Relaxed structures from a DFT study of Be on B's site in Al7BN8 (Cm)

They can include metastable forms and reference structures, such as a clean host or a free molecule. Learned potentials proposed many of the starting structures, and made any amorphous part.

A periodic cell (Al42B5BeN48, net moment 1 μB), relaxed in HSE06:
96
Lattice="9.7657 0 0.0055 4.8829 -9.1373 0.0027 -0.0177 0 -10.5579" pbc="T T T"
Al 4.876 -9.134 -10.552
N 8.003 -9.136 -10.527
Al 9.881 -9.135 -10.536
Al 5.011 -6.081 -10.542
N 12.9 -6.085 -10.533
Al 9.894 -3.051 -10.539
N 8.017 -3.046 -10.537
N 10.382 -7.584 -9.658
Al 12.248 -7.58 -9.668
Al 7.363 -1.554 -9.671
Al 2.495 -1.508 -9.65
N 5.499 -1.548 -9.661
N 5.488 -7.63 -9.636
Al 7.38 -7.627 -9.647
Al 2.485 -4.604 -9.641
N 10.366 -4.595 -9.625
N 5.484 -4.537 -9.628
Al 7.368 -4.528 -9.641
N 10.37 -1.501 -9.632
N 7.982 -7.619 -7.863
Al 9.875 -7.583 -7.876
Al 4.866 -7.535 -7.897
Al 4.942 -4.576 -7.851
Al 4.991 -1.55 -7.88
Al 9.743 -1.599 -7.893
N 3.098 -1.508 -7.863
N 12.736 -7.474 -7.809
N 3.021 -4.721 -7.786
Al 9.826 -4.554 -7.848
N 7.907 -4.414 -7.787
N 7.847 -1.67 -7.809
N 5.225 -9.135 -7.019
Be 7.805 -9.131 -7.004
N 10.376 -9.135 -6.986
N 5.535 -6.091 -6.997
Al 7.383 -6.078 -6.986
N 10.588 -6.068 -6.997
B 12.202 -6.058 -6.987
Al 2.5 -3.053 -6.99
N 5.705 -3.062 -7.002
B 7.322 -3.066 -6.999
N 10.419 -3.038 -6.992
Al 7.36 0 -6.979
N 12.745 -6.087 -5.402
N 7.864 -3.044 -5.402
N 7.908 -9.134 -5.267
Al 4.88 -6.09 -5.277
N 8.009 -6.091 -5.252
N 3.126 -3.041 -5.256
Al 5.004 -3.047 -5.252
Al 9.762 -3.042 -5.272
Al 4.956 -9.134 -5.183
Al 9.789 -9.135 -5.221
N 12.846 -9.136 -5.231
Al 9.886 -6.085 -5.247
N 5.495 -4.594 -4.357
Al 7.378 -4.598 -4.365
Al 2.496 -4.532 -4.366
N 10.379 -4.538 -4.354
N 5.493 -7.584 -4.346
Al 7.386 -7.579 -4.34
N 10.386 -7.618 -4.337
Al 12.255 -7.627 -4.348
Al 2.503 -1.551 -4.344
N 5.503 -1.514 -4.34
Al 7.372 -1.506 -4.349
N 10.376 -1.547 -4.342
Al 4.964 -7.619 -2.564
Al 9.843 -7.592 -2.563
Al 4.963 -4.556 -2.579
Al 9.846 -4.575 -2.576
Al 4.959 -1.54 -2.566
Al 9.847 -1.512 -2.561
N 12.81 -7.742 -2.508
N 7.924 -7.465 -2.493
N 7.929 -4.691 -2.523
N 3.046 -4.441 -2.525
N 3.04 -1.665 -2.497
N 7.927 -1.39 -2.508
N 5.553 -9.134 -1.71
Al 7.392 -9.134 -1.696
N 10.598 -9.134 -1.735
N 5.717 -6.084 -1.735
B 7.353 -6.089 -1.713
N 10.437 -6.081 -1.708
Al 12.276 -6.084 -1.698
B 2.469 -3.045 -1.716
N 5.553 -3.05 -1.71
Al 7.392 -3.049 -1.702
N 10.6 -3.046 -1.732
B 7.347 0 -1.724
N 12.759 -9.136 -0.127
N 7.864 -6.076 -0.134
N 2.979 -3.058 -0.139
Al 9.763 -6.085 0
Al 4.879 -3.048 -0.002

A periodic cell (Al42B5BeN48, charge -1), relaxed in DD-RSH-CAM:
96
Lattice="9.7657 0 0.0055 4.8829 -9.1373 0.0027 -0.0177 0 -10.5579" pbc="T T T"
Al 9.749 -6.089 -10.551
Al 4.878 -9.133 -10.549
N 8.003 -9.133 -10.524
Al 9.884 -9.134 -10.529
Al 5.004 -6.085 -10.533
N 12.892 -6.086 -10.53
N 8.009 -3.042 -10.535
Al 9.887 -3.042 -10.529
N 5.502 -1.545 -9.651
N 5.484 -7.629 -9.635
Al 7.376 -7.616 -9.645
N 10.388 -7.587 -9.65
Al 12.256 -7.579 -9.643
Al 2.487 -4.601 -9.639
N 10.368 -4.591 -9.629
N 5.487 -4.538 -9.63
Al 7.371 -4.528 -9.639
Al 7.372 -1.552 -9.644
Al 2.491 -1.512 -9.648
N 10.366 -1.499 -9.631
N 7.969 -7.581 -7.884
Al 9.834 -7.601 -7.867
N 3.084 -1.544 -7.884
Al 4.952 -1.529 -7.866
Al 4.928 -7.603 -7.848
N 12.771 -7.474 -7.794
N 3.027 -4.726 -7.793
Al 4.946 -4.58 -7.85
Al 9.831 -4.551 -7.847
N 7.912 -4.406 -7.792
N 7.888 -1.66 -7.796
Al 9.809 -1.524 -7.846
N 5.545 -9.132 -7.015
N 10.401 -9.132 -6.986
Al 12.259 -9.136 -6.969
N 5.539 -6.086 -6.99
Al 7.387 -6.068 -6.992
N 10.592 -6.08 -7.005
B 12.213 -6.092 -7.007
Al 2.506 -3.063 -6.996
N 5.709 -3.051 -7.008
B 7.335 -3.044 -7.004
N 10.424 -3.041 -6.99
Be 2.447 -0.004 -7.003
N 12.75 -6.091 -5.39
N 7.869 -3.04 -5.395
Al 4.993 -9.134 -5.259
Al 4.88 -6.094 -5.275
Al 9.893 -6.089 -5.253
N 3.128 -3.044 -5.252
Al 5.01 -3.04 -5.256
Al 9.766 -3.036 -5.275
N 7.899 -9.135 -5.22
Al 9.754 -9.134 -5.243
N 12.871 -9.133 -5.23
N 8.012 -6.088 -5.25
Al 12.263 -7.638 -4.352
N 5.5 -4.59 -4.357
Al 7.381 -4.594 -4.369
Al 2.499 -4.537 -4.37
N 10.382 -4.538 -4.354
Al 7.38 -1.492 -4.356
N 5.492 -7.586 -4.346
Al 7.384 -7.585 -4.336
N 10.391 -7.622 -4.341
Al 2.502 -1.547 -4.338
N 5.509 -1.508 -4.344
N 10.375 -1.545 -4.343
Al 4.962 -7.622 -2.573
Al 9.843 -7.594 -2.57
Al 4.962 -4.557 -2.58
Al 9.845 -4.573 -2.577
Al 4.96 -1.536 -2.574
Al 9.845 -1.508 -2.569
N 12.808 -7.743 -2.501
N 7.924 -7.461 -2.489
N 7.928 -4.685 -2.523
N 3.045 -4.446 -2.524
N 3.039 -1.671 -2.49
N 7.927 -1.391 -2.507
N 5.554 -9.133 -1.711
Al 7.394 -9.134 -1.693
N 10.594 -9.133 -1.73
B 12.23 -9.13 -1.705
N 5.712 -6.084 -1.731
B 7.351 -6.087 -1.708
N 10.435 -6.081 -1.709
Al 12.274 -6.087 -1.696
B 2.467 -3.043 -1.709
N 5.552 -3.047 -1.713
Al 7.391 -3.044 -1.701
N 10.595 -3.045 -1.728
N 12.762 -9.135 -0.118
N 7.868 -6.071 -0.14
N 2.986 -3.059 -0.14
Al 4.885 -3.043 0.003

A periodic cell (Al42B5BeN48, net moment 1 μB), relaxed in DD-RSH-CAM:
96
Lattice="9.7657 0 0.0055 4.8829 -9.1373 0.0027 -0.0177 0 -10.5579" pbc="T T T"
Al -0.008 -0.006 -10.555
N 8.005 -9.132 -10.517
Al 9.892 -9.132 -10.532
Al 5.004 -6.078 -10.538
N 12.901 -6.083 -10.536
N 8.009 -3.037 -10.534
Al 9.886 -3.045 -10.53
Al 7.35 -7.589 -9.761
N 10.42 -7.581 -9.672
Al 12.286 -7.581 -9.662
N 5.487 -7.633 -9.635
Al 2.485 -4.607 -9.643
N 10.367 -4.594 -9.626
N 5.489 -4.537 -9.631
Al 7.369 -4.519 -9.648
Al 7.362 -1.551 -9.649
Al 2.483 -1.51 -9.638
N 5.487 -1.542 -9.643
N 10.364 -1.502 -9.625
N 8.109 -7.251 -8.068
Al 9.974 -7.562 -7.887
Al 4.951 -4.58 -7.855
Al 4.948 -1.525 -7.862
Al 9.79 -1.546 -7.854
Al 4.939 -7.613 -7.845
N 12.78 -7.486 -7.795
N 3.041 -4.736 -7.794
Al 9.833 -4.545 -7.849
N 7.914 -4.358 -7.797
N 3.063 -1.554 -7.841
N 7.878 -1.641 -7.796
N 10.381 -9.117 -6.997
Al 12.248 -9.135 -6.963
N 5.544 -6.093 -6.99
N 10.624 -6.058 -6.995
B 12.237 -6.079 -6.99
Al 7.366 -5.939 -6.96
Al 2.498 -3.116 -6.978
N 5.704 -3.045 -7.006
B 7.325 -3.013 -7.003
N 10.421 -3.044 -6.985
N 0.687 -0.022 -7.001
Be 2.328 -0.396 -6.785
N 12.755 -6.097 -5.387
N 7.862 -3.039 -5.395
Al 4.881 -6.097 -5.269
N 8.012 -6.093 -5.255
Al 9.897 -6.091 -5.252
Al 5.007 -3.047 -5.251
Al 9.76 -3.044 -5.269
Al 4.868 -0.005 -5.253
N 3.126 -3.057 -5.244
Al 0.086 -0.003 -5.237
N 2.996 -0.038 -5.239
N 7.979 -0.001 -5.234
Al 12.25 -7.645 -4.351
N 5.498 -4.595 -4.356
Al 7.378 -4.594 -4.36
Al 2.493 -4.546 -4.359
N 10.377 -4.545 -4.351
Al 7.367 -1.495 -4.353
N 5.485 -7.593 -4.347
Al 7.37 -7.591 -4.348
N 10.374 -7.632 -4.349
Al 2.49 -1.589 -4.3
N 10.366 -1.552 -4.336
N 5.496 -1.509 -4.346
Al 4.961 -7.626 -2.569
Al 9.842 -7.596 -2.572
Al 4.962 -4.556 -2.577
Al 9.848 -4.576 -2.575
Al 4.965 -1.54 -2.568
Al 9.838 -1.512 -2.56
N 12.807 -7.745 -2.507
N 7.921 -7.472 -2.503
N 7.927 -4.684 -2.529
N 3.045 -4.447 -2.519
N 3.044 -1.676 -2.479
N 7.922 -1.391 -2.509
N 5.557 -9.136 -1.708
N 10.595 -9.135 -1.732
B 12.229 -9.136 -1.716
N 5.716 -6.087 -1.735
B 7.351 -6.075 -1.737
N 10.438 -6.085 -1.717
Al 12.274 -6.091 -1.698
B 2.467 -3.05 -1.7
N 5.552 -3.05 -1.708
Al 7.389 -3.043 -1.697
N 10.597 -3.047 -1.723
Al 2.511 -0.007 -1.699
N 7.877 -6.051 -0.171
N 2.982 -3.057 -0.126
N 7.881 -0.003 -0.125
Al 9.779 -6.084 -0.006
Al 4.882 -3.042 0.002

A periodic cell (Al42B5BeN48, charge +1), relaxed in DD-RSH-CAM:
96
Lattice="9.7657 0 0.0055 4.8829 -9.1373 0.0027 -0.0177 0 -10.5579" pbc="T T T"
N 7.986 -3.065 -10.551
Al 5.002 -6.078 -10.544
N 12.89 -6.051 -10.529
Al 4.839 -3.033 -10.529
N 3.111 -0.002 -10.503
Al 4.993 -0.012 -10.513
Al 7.433 -1.461 -9.861
N 5.502 -7.642 -9.67
Al 12.261 -7.553 -9.671
N 10.228 -1.511 -9.728
Al 2.313 -1.431 -9.668
Al 7.395 -7.613 -9.641
N 10.396 -7.599 -9.643
Al 2.457 -4.572 -9.638
N 10.332 -4.601 -9.617
N 5.467 -4.54 -9.611
Al 7.337 -4.527 -9.631
N 5.532 -1.56 -9.641
Al 9.644 -1.61 -7.962
N 7.81 -1.273 -8.04
Al 4.985 -7.617 -7.922
N 8.013 -7.568 -7.855
Al 9.877 -7.622 -7.869
Al 4.898 -4.617 -7.853
N 12.835 -7.358 -7.807
N 2.998 -4.584 -7.788
Al 9.816 -4.618 -7.839
Al 5.898 -1.583 -7.849
N 7.887 -4.464 -7.718
N 2.285 -1.133 -7.694
N 0.821 -0.214 -7.147
Al 12.312 -8.93 -6.974
N 5.542 -6.138 -6.998
N 10.618 -6.101 -6.993
B 12.224 -6.045 -6.973
N 10.263 -3.077 -7.003
N 5.56 -0.009 -6.965
Be 7.578 -8.924 -6.875
Al 7.383 -6.126 -6.941
N 5.785 -3.193 -6.925
Al 2.323 -2.982 -6.941
B 7.252 -3.511 -6.728
N 12.759 -6.076 -5.404
N 7.844 -3.145 -5.372
Al 4.883 -6.117 -5.279
Al 9.742 -3.096 -5.258
N 3.107 -3.017 -5.279
Al 0.198 -0.066 -5.266
N 8.072 -0.007 -5.281
N 7.931 -9.109 -5.187
N 8.021 -6.107 -5.219
Al 9.909 -6.114 -5.239
Al 4.974 -3.061 -5.217
Al 4.909 -0.011 -5.227
N 5.517 -7.622 -4.388
Al 12.292 -7.641 -4.365
N 10.391 -4.566 -4.35
Al 2.5 -4.528 -4.363
N 10.384 -1.597 -4.36
Al 7.383 -1.501 -4.382
Al 7.405 -7.58 -4.287
N 10.423 -7.643 -4.339
Al 7.353 -4.67 -4.285
N 5.474 -4.617 -4.338
Al 2.511 -1.546 -4.318
N 5.518 -1.529 -4.347
Al 4.972 -7.626 -2.602
Al 9.859 -7.599 -2.564
Al 4.946 -4.56 -2.555
Al 9.855 -4.592 -2.575
Al 4.97 -1.54 -2.562
Al 9.842 -1.522 -2.582
N 12.818 -7.719 -2.543
N 7.936 -7.458 -2.461
N 7.931 -4.707 -2.495
N 3.039 -4.421 -2.514
N 3.044 -1.666 -2.485
N 7.926 -1.407 -2.545
B 12.227 -9.086 -1.751
N 0.686 0 -1.759
Al 7.404 -9.13 -1.689
N 10.588 -9.135 -1.729
N 5.713 -6.096 -1.735
B 7.355 -6.096 -1.687
N 10.441 -6.089 -1.7
Al 12.276 -6.074 -1.7
N 5.534 -3.052 -1.691
Al 7.372 -3.061 -1.717
N 10.595 -3.054 -1.746
B 2.45 -3.023 -1.717
N 12.762 -9.055 -0.241
Al 4.873 -9.106 -0.068
N 7.864 -6.071 -0.112
N 2.948 -3.005 -0.073
Al 9.765 -6.101 0.005
Al 9.87 -3.086 -0.02

A periodic cell (Al42B5BeN48, net moment 1 μB), relaxed in DD-RSH-CAM:
96
Lattice="9.7657 0 0.0055 4.8829 -9.1373 0.0027 -0.0177 0 -10.5579" pbc="T T T"
N 8.001 -9.135 -10.527
Al 9.879 -9.136 -10.531
Al 5.009 -6.082 -10.54
N 12.897 -6.085 -10.532
N 8.015 -3.048 -10.536
Al 9.893 -3.05 -10.538
N 10.381 -7.583 -9.66
Al 12.243 -7.579 -9.67
Al 7.36 -1.555 -9.673
N 5.499 -1.55 -9.662
N 5.488 -7.631 -9.635
Al 7.38 -7.627 -9.647
Al 2.483 -4.604 -9.642
N 10.365 -4.594 -9.627
N 5.483 -4.538 -9.629
Al 7.366 -4.528 -9.64
Al 2.496 -1.507 -9.65
N 10.37 -1.501 -9.632
N 7.99 -7.614 -7.865
Al 9.881 -7.582 -7.878
Al 4.864 -7.53 -7.899
Al 4.946 -4.578 -7.85
Al 4.998 -1.551 -7.881
Al 9.741 -1.605 -7.895
N 3.105 -1.512 -7.867
N 12.738 -7.475 -7.812
N 3.025 -4.718 -7.788
Al 9.83 -4.552 -7.848
N 7.91 -4.416 -7.788
N 7.85 -1.665 -7.813
Be 7.841 -9.126 -6.999
N 10.375 -9.135 -6.985
N 5.537 -6.094 -6.996
Al 7.386 -6.078 -6.986
N 10.59 -6.067 -6.997
B 12.2 -6.06 -6.991
Al 2.503 -3.051 -6.99
N 5.707 -3.064 -7.002
B 7.32 -3.067 -7
N 10.421 -3.038 -6.991
N 0.326 0 -7.021
Al 7.356 0 -6.979
N 12.747 -6.089 -5.4
N 7.868 -3.043 -5.401
N 7.912 -9.133 -5.258
Al 4.88 -6.088 -5.276
N 8.007 -6.087 -5.251
N 3.126 -3.044 -5.255
Al 5.003 -3.043 -5.252
Al 9.765 -3.044 -5.272
Al 4.947 -9.135 -5.179
Al 9.79 -9.135 -5.219
N 12.84 -9.136 -5.23
Al 9.884 -6.09 -5.248
N 5.495 -4.59 -4.359
Al 7.377 -4.596 -4.365
Al 2.495 -4.533 -4.368
N 10.379 -4.543 -4.356
N 5.492 -7.586 -4.348
Al 7.385 -7.577 -4.342
N 10.386 -7.62 -4.335
Al 12.252 -7.627 -4.347
Al 2.504 -1.554 -4.346
N 5.504 -1.512 -4.337
Al 7.369 -1.507 -4.349
N 10.375 -1.545 -4.345
Al 4.964 -7.619 -2.566
Al 9.843 -7.589 -2.563
Al 4.963 -4.555 -2.581
Al 9.846 -4.576 -2.578
Al 4.96 -1.543 -2.565
Al 9.847 -1.513 -2.562
N 12.81 -7.74 -2.508
N 7.923 -7.47 -2.494
N 7.928 -4.687 -2.524
N 3.046 -4.446 -2.526
N 3.039 -1.661 -2.498
N 7.928 -1.392 -2.509
N 5.549 -9.134 -1.712
Al 7.386 -9.135 -1.693
N 10.593 -9.134 -1.732
B 12.225 -9.136 -1.716
N 5.714 -6.084 -1.733
B 7.351 -6.091 -1.711
N 10.435 -6.079 -1.708
Al 12.273 -6.085 -1.696
N 5.553 -3.052 -1.709
B 2.468 -3.043 -1.714
Al 7.39 -3.048 -1.7
N 10.597 -3.046 -1.731
N 12.761 -9.136 -0.125
N 7.864 -6.075 -0.134
N 2.98 -3.058 -0.139
Al 4.894 -9.135 0.004
Al 9.762 -6.084 0
Al 4.878 -3.049 -0.002
